Hexagonal Sr2PdAl3 from first principles

Sr2PdAl3 was modelled from Sr2PdGa3 (P-6m2; itself a constructed crystal) by replacing Ga by Al.

PBEsol: plane-wave DFT (our DFT code), gave the structure
HSE06: hybrid DFT (our DFT code), relaxed for itself
PET-OMat-S: machine-learned potential, relaxed for itself
r2SCAN: meta-GGA DFT (VASP), relaxed for itself

Computing times, on virtual CPUs of a shared AMD EPYC server
Method | k-points | One run
PBEsol (our DFT code) | 9×9×4 | 26 s on 1 CPU
r2SCAN (VASP) | 9×9×4 | not given
HSE06 (our DFT code) | 7×7×3 | 47 s on 2 CPUs
PET-OMat-S | n/a | 1 s on 1 CPU
One run is the wall time to compute the 6-atom cell from scratch, at fixed geometry with those k-points, plus any analysis of its bands, orbitals and charges, which differs between methods.

HSE06 tends to make a metal's bands too wide and its moments too large, so a GGA is often nearer to measurement. The density of states is a broadened average over interpolated bands, and can be 20% or more from the value at the Fermi level itself.

The crystal is hexagonal (P-6m2). Its primitive cell in extended XYZ format, in Å:
6
Lattice="4.4172 0 0 -2.2086 3.8254 0 0 0 9.1076" pbc="T T T"
Al 0 2.55 4.554
Al 2.209 1.275 0
Al 2.209 1.275 4.554
Sr 0 0 2.202
Sr 0 0 6.905
Pd 0 2.55 0

At 0 K, PBEsol finds no imaginary vibration at the zone centre.

Property | PBEsol | HSE06 | PET-OMat-S | r2SCAN
Formation energy (eV/atom) | −0.355 | −0.426 | −0.393 | −0.421
Volume per atom (Å³) | 25.65 | 26.39 | 26.74 | 26.78
Bulk modulus (GPa) | 46 | 43 | 41 | n/a
Density of states within 0.4 eV of E_F (states/eV per atom) | 0.62 | 0.53 | n/a | 0.60
Shear modulus (GPa) | 23 | 18 | 20 | n/a
Debye temperature from elasticity (K) | 270 | 245 | 258 | n/a

It has no band gap in PBEsol. It has none in HSE06 either. VdW-DF2 in the program VASP disagrees on the formation energy, giving −0.586 eV/atom.